Relaxed structures from a DFT study of these cases:
- the reaction O-H* + Hf(NMe2)4 → O-Hf(NMe2)3* + HNMe2 (Hf(NMe2)4 = tetrakis(dimethylamido)hafnium) on a disordered RuO2 layer on Ru(0001), with 3.8 OH per nm² (a model of ruthenium's native oxide)
- tetrakis(dimethylamido)hafnium adsorbed on a disordered RuO2 layer on Ru(0001), with 3.8 OH per nm² (a model of ruthenium's native oxide)
- the reaction Hf(NMe2)4 → C8H23HfN4* + H* (by C-H scission; Hf(NMe2)4 = tetrakis(dimethylamido)hafnium) on a disordered RuO2 layer on Ru(0001), with 3.8 OH per nm² (a model of ruthenium's native oxide)

They can include metastable forms and reference structures, such as a clean host or a free molecule. Learned potentials proposed many of the starting structures, and made any amorphous part.

A slab (C8H30HfN4O35Ru91, net moment 5.7 μB), relaxed in r2SCAN+rVV10 with the first 25 atoms held:
169
Lattice="13.485 0 0 -6.7425 11.6784 0 0 0 32.5" pbc="T T F"
Ru 1.348 0.779 6
Ru 4.045 0.779 6
Ru 6.742 0.779 6
Ru 9.44 0.779 6
Ru 12.136 0.779 6
Ru 0 3.114 6
Ru 2.697 3.114 6
Ru 5.394 3.114 6
Ru 8.091 3.114 6
Ru 10.788 3.114 6
Ru -1.348 5.45 6
Ru 1.348 5.45 6
Ru 4.045 5.45 6
Ru 6.742 5.45 6
Ru 9.44 5.45 6
Ru -2.697 7.786 6
Ru 0 7.786 6
Ru 2.697 7.786 6
Ru 5.394 7.786 6
Ru 8.091 7.786 6
Ru -4.045 10.121 6
Ru -1.348 10.121 6
Ru 1.348 10.121 6
Ru 4.045 10.121 6
Ru 6.742 10.121 6
Ru 5.387 1.562 8.025
Ru 1.339 3.896 8.028
Ru 6.75 3.874 8.048
Ru 9.426 3.878 8.024
Ru -2.675 6.221 8.027
Ru -0.026 6.24 8.039
Ru 2.726 6.238 8.047
Ru 8.085 6.245 8.038
Ru -4.044 8.547 8.046
Ru -1.353 8.565 8.043
Ru 1.349 8.565 8.033
Ru 6.744 8.561 8.023
Ru -5.373 10.916 8.036
Ru -2.707 10.894 8.036
Ru 0.003 1.54 8.076
Ru 10.787 1.53 8.08
Ru 2.672 1.567 8.07
Ru 8.104 1.551 8.072
Ru -1.357 3.899 8.063
Ru 4.046 3.902 8.052
Ru 5.4 6.221 8.057
Ru 4.074 8.594 8.072
Ru -0.003 10.894 8.054
Ru 2.715 10.882 8.088
Ru 5.395 10.919 8.068
Ru 9.441 5.416 10.03
Ru 1.343 5.522 10.023
Ru 6.677 0.743 10.094
Ru 4.04 0.865 10.103
Ru 5.393 3.086 10.107
Ru 10.733 3.082 10.064
Ru -0.028 3.178 10.08
Ru 2.626 3.172 10.134
Ru 6.765 5.397 10.085
Ru 4.092 5.462 10.146
Ru -2.7 7.721 10.092
Ru -0.026 7.801 10.108
Ru 2.771 7.794 10.099
Ru 8.156 7.784 10.137
Ru 1.247 10.027 10.13
Ru -3.973 10.057 10.115
Ru -1.306 10.127 10.127
Ru 6.825 10.255 10.063
Ru 1.322 0.831 10.197
Ru 12.175 0.846 10.237
Ru 9.434 0.852 10.22
Ru 8.112 3.029 10.162
Ru -1.302 5.453 10.24
Ru 5.417 7.704 10.153
Ru 4.242 10.064 10.282
O 2.588 10.742 11.39
O -0.674 4.216 11.785
O 9.015 2.129 11.869
O 9.525 5.011 11.934
O -2.821 9.801 11.861
O 6.516 0.519 11.993
O 4.008 1.295 11.987
O 1.17 6.039 11.98
O 2.291 3.434 12.088
O 6.732 5.045 12.061
O 5.615 7.457 12.083
O 2.974 7.923 12.078
O 1.31 1.018 12.219
O 11.939 1.184 12.204
O 8.417 7.627 12.159
Ru 6.794 8.961 12.243
O 5.059 9.996 12.231
Ru 4.167 3.232 12.374
O 4.124 5.275 12.364
Ru 6.48 11.418 12.363
Ru -3.923 11.503 12.362
Ru 7.052 2.317 12.596
Ru -3.036 7.936 12.644
Ru 1.656 9.31 12.628
Ru -0.314 7.419 12.661
Ru -0.87 10.35 12.738
Ru -2.178 5.381 12.781
O -5.442 10.291 12.904
Ru 0.872 4.477 13.117
Ru 8.174 5.776 13.132
Ru 2.638 6.406 13.24
Ru 5.732 6.036 13.45
O 5.459 2.668 13.576
O -1.467 8.624 13.59
O 8.054 3.834 13.706
O 0.721 10.502 13.746
O -0.517 5.769 13.796
O -3.466 6.43 13.825
O 1.254 7.789 13.803
O 0.181 2.954 13.877
O 11.005 3.804 13.913
O -2.445 11.238 13.86
H 7.906 0.392 13.96
H 4.599 0.461 14.06
Ru 9.459 2.546 14.063
O 7.812 1.363 14.167
Ru 12.034 2.067 14.159
O 13.054 0.302 14.375
O 7.193 6.869 14.371
O 4.217 6.976 14.459
O 10.414 0.932 14.635
O 2.285 4.829 14.571
H 5.641 3.919 14.671
H 5.75 11.408 14.93
O 5.573 4.848 14.959
H 3.496 10.297 15.022
H 4.174 6.441 15.268
H 1.838 5.161 15.362
H 4.917 9.339 15.474
H -0.255 4.455 15.849
H 9.792 4.918 15.772
C 4.081 9.935 15.869
H 1.133 2.441 15.98
N 9.222 2.896 16.075
H 8.075 4.669 16.087
N -0.969 2.506 16.231
H 7.127 2.499 16.159
H -1.935 4.392 16.33
H 0.404 0.894 16.415
C 9.083 4.336 16.356
C -0.963 3.949 16.51
H 3.457 9.245 16.454
H 8.136 1.124 16.593
C 0.358 1.965 16.587
Hf 10.792 1.37 16.679
C 8.052 2.217 16.668
N 4.548 11.05 16.681
H 6.313 10.091 17.347
H 9.241 4.523 17.423
H -0.664 4.121 17.55
H 0.545 2.177 17.645
H 7.991 2.494 17.724
C 5.412 10.572 17.753
H 4.902 9.83 18.384
H 5.729 11.396 18.399
N 10.392 1.536 18.692
H 10.928 3.573 18.772
H 2.958 11.255 18.988
C 10.47 2.799 19.395
C 9.773 0.525 19.523
H 9.477 3.167 19.7
H 8.756 0.819 19.829
H 11.075 2.715 20.309
H 10.347 0.353 20.445
